Relaxed point defects in MgAl6O10 (Cm)

Each is one defect in a periodic cell, named by the atoms that it adds and removes. Nearby atoms may have rearranged, and its site needn't be the most stable one. Unless it was free, the lattice is the bulk crystal's, which may come from another functional.

One interstitial Mn atom (Al72Mg12MnO120, net moment 5 μB), relaxed in r2SCAN with the lattice free:
205
Lattice="-9.813 0.0183 -0.0305 -4.9223 8.5169 -0.0249 3.3526 0.0199 -22.9338" pbc="T T T"
Mg -6.457 0.044 -22.96
Mg -6.465 5.716 -22.967
O -7.362 1.609 -22.258
O -7.364 4.154 -22.254
O -7.374 7.279 -22.262
O -4.658 0.035 -22.24
O -2.454 1.309 -22.234
O 0.246 2.865 -22.231
O -2.46 4.43 -22.239
O -9.738 5.717 -22.155
O -4.665 5.705 -22.25
O -2.459 6.977 -22.241
O 0.087 0.028 -22.128
O -4.828 2.871 -22.139
Al -1.555 0.032 -21.174
Al 0.9 1.45 -21.168
Al -4.012 1.451 -21.177
Al -6.472 2.877 -21.189
Al -8.918 4.297 -21.195
Al -4.015 4.291 -21.182
Al -1.566 5.702 -21.172
Al -8.925 7.138 -21.199
Al -4.017 7.124 -21.19
O -3.194 0.037 -20.166
O -8.104 2.883 -20.181
O -3.202 5.706 -20.171
O -5.567 7.284 -20.054
O 1.543 0.03 -20.02
O -0.645 1.294 -20.026
O -5.569 1.609 -20.035
O -3.385 2.872 -20.024
O -5.568 4.137 -20.037
O -0.657 4.438 -20.018
O -8.283 5.72 -20.047
O -10.471 6.979 -20.044
Mg -1.568 2.861 -19.43
Mg -6.469 5.715 -19.434
Mg -11.387 8.55 -19.441
Al -4.856 2.874 -18.854
Al -9.734 5.715 -18.866
Al 0.085 0.028 -18.849
Mg -8.11 2.882 -18.262
Mg -3.21 5.692 -18.262
Mg -8.136 8.541 -18.281
O -1.39 0.036 -17.592
O -4.134 1.6 -17.564
O -6.304 2.867 -17.563
O -4.138 4.132 -17.56
O -9.018 4.455 -17.581
O -9.019 6.961 -17.566
O -4.107 7.28 -17.598
O 0.807 1.286 -17.549
O -6.456 5.728 -17.453
O -1.395 5.688 -17.545
O -1.602 2.865 -17.441
O -11.371 8.53 -17.447
Al -0.759 1.433 -16.525
Al -5.67 1.461 -16.495
Al -3.248 2.871 -16.528
Al -5.7 4.286 -16.48
Al -0.746 4.282 -16.509
Al -8.096 5.684 -16.475
Al -10.555 7.111 -16.517
Al -5.663 7.142 -16.54
Al -3.218 8.518 -16.496
O -4.888 8.503 -15.506
O -7.189 1.297 -15.39
O -2.407 1.535 -15.409
O -4.85 2.871 -15.419
O -0.135 2.887 -15.412
O -2.398 4.2 -15.38
O -7.184 4.488 -15.38
O -9.744 5.701 -15.425
O -4.883 5.738 -15.377
O -7.261 7.082 -15.424
O -2.337 7.178 -15.382
O -9.814 8.524 -15.376
Al -3.192 5.726 -14.679
Al -8.086 8.531 -14.703
Al -8.387 2.35 -14.419
Al -1.657 2.873 -14.181
Al -6.359 5.754 -14.119
Al -11.233 8.497 -14.076
Al 0.097 0.254 -13.603
Al -4.958 2.92 -13.601
Al -9.735 5.686 -13.599
O -5.798 7.246 -13.162
O -5.726 1.429 -13.09
O -1.239 1.467 -13.083
O -0.892 4.215 -13.111
O -5.716 4.4 -13.079
O -10.65 7.078 -13.109
O -3.231 2.918 -13.027
O -7.99 5.712 -13.022
O -3.058 5.682 -12.952
O -12.768 8.463 -12.97
O -8.134 8.49 -12.967
O -7.771 2.945 -12.84
Mn 0.111 2.667 -12.046
Al -2.616 1.403 -11.907
Al -2.498 4.294 -11.879
Al -7.127 4.353 -11.853
Al -12.16 7.101 -11.885
Al -7.285 7.151 -11.917
Al -7.096 1.375 -11.823
O -1.665 0.037 -10.772
O -1.714 2.856 -10.829
O -11.456 5.673 -10.804
O -6.582 5.738 -10.792
O -11.459 8.517 -10.767
O -8.76 1.436 -10.712
O -3.936 1.425 -10.669
O -6.505 2.863 -10.716
O -8.793 4.242 -10.745
O -3.907 4.28 -10.682
O -8.787 7.111 -10.719
O -3.87 7.089 -10.701
Al -9.706 5.707 -10.221
Al -4.827 8.474 -10.217
Al -4.787 2.865 -10.139
Al -3.337 5.692 -9.658
Al -8.248 8.516 -9.681
Al -8.151 2.869 -9.629
Al -1.652 2.849 -9.028
Al -6.549 5.718 -9.03
Al -11.453 8.522 -9.017
O -9.683 2.861 -8.519
O -7.396 4.165 -8.457
O -4.79 5.69 -8.465
O -12.312 6.982 -8.465
O -7.406 7.248 -8.454
O -9.69 8.529 -8.47
O -2.494 1.313 -8.446
O -7.391 1.567 -8.445
O -2.501 4.386 -8.445
O -9.79 5.694 -8.406
O -4.892 8.52 -8.401
O -4.879 2.854 -8.343
Al -1.583 0.013 -7.252
Al -8.989 1.408 -7.262
Al -8.996 4.314 -7.26
Al -11.407 5.695 -7.285
Al -8.999 7.088 -7.255
Al -4.078 1.459 -7.224
Al -6.487 2.855 -7.23
Al -4.085 4.237 -7.223
Al -4.095 7.129 -7.245
O -8.146 0.023 -6.425
O -5.707 1.428 -6.398
O -0.796 1.432 -6.407
O -3.242 2.849 -6.392
O -10.617 4.276 -6.439
O -5.712 4.28 -6.397
O -8.157 5.698 -6.425
O -10.624 7.114 -6.43
O -5.717 7.112 -6.419
O -3.252 0.017 -6.288
O -8.173 2.862 -6.317
O -3.268 5.683 -6.295
Al -1.61 2.844 -5.718
Al -6.529 5.7 -5.733
Al -11.442 8.528 -5.749
Al -3.254 0.014 -4.41
Al -8.169 2.858 -4.43
Al -3.265 5.684 -4.416
O -6.537 5.692 -3.962
O -11.45 8.531 -3.979
O -8.985 1.433 -3.866
O -1.621 2.844 -3.947
O -6.528 2.852 -3.861
O -8.991 4.283 -3.872
O -4.084 4.261 -3.851
O -11.437 5.697 -3.877
O -8.995 7.107 -3.868
O -4.09 7.108 -3.858
O -1.614 0.008 -3.838
O -4.08 1.436 -3.85
Al -8.196 0.021 -2.927
Al -0.792 1.399 -2.906
Al -5.7 1.461 -2.922
Al -3.294 2.848 -2.917
Al -5.705 4.243 -2.925
Al -10.611 4.306 -2.941
Al -8.205 5.694 -2.934
Al -10.616 7.088 -2.941
Al -5.71 7.133 -2.927
O 0.01 0.008 -1.91
O -4.904 2.852 -1.93
O -9.814 5.697 -1.947
O -5.098 0.017 -1.766
O -7.252 1.261 -1.773
O -2.348 1.603 -1.763
O -10.008 2.863 -1.787
O -2.35 4.089 -1.762
O -7.26 4.445 -1.78
O -5.107 5.688 -1.773
O -7.26 6.933 -1.778
O -12.173 7.291 -1.797
Mg -3.262 0.009 -1.188
Mg -8.174 2.853 -1.201
Mg -3.273 5.68 -1.187
Al -6.537 0.017 -0.587
Al -1.634 2.845 -0.577
Al -6.544 5.686 -0.593
Mg -4.907 2.849 -0.017
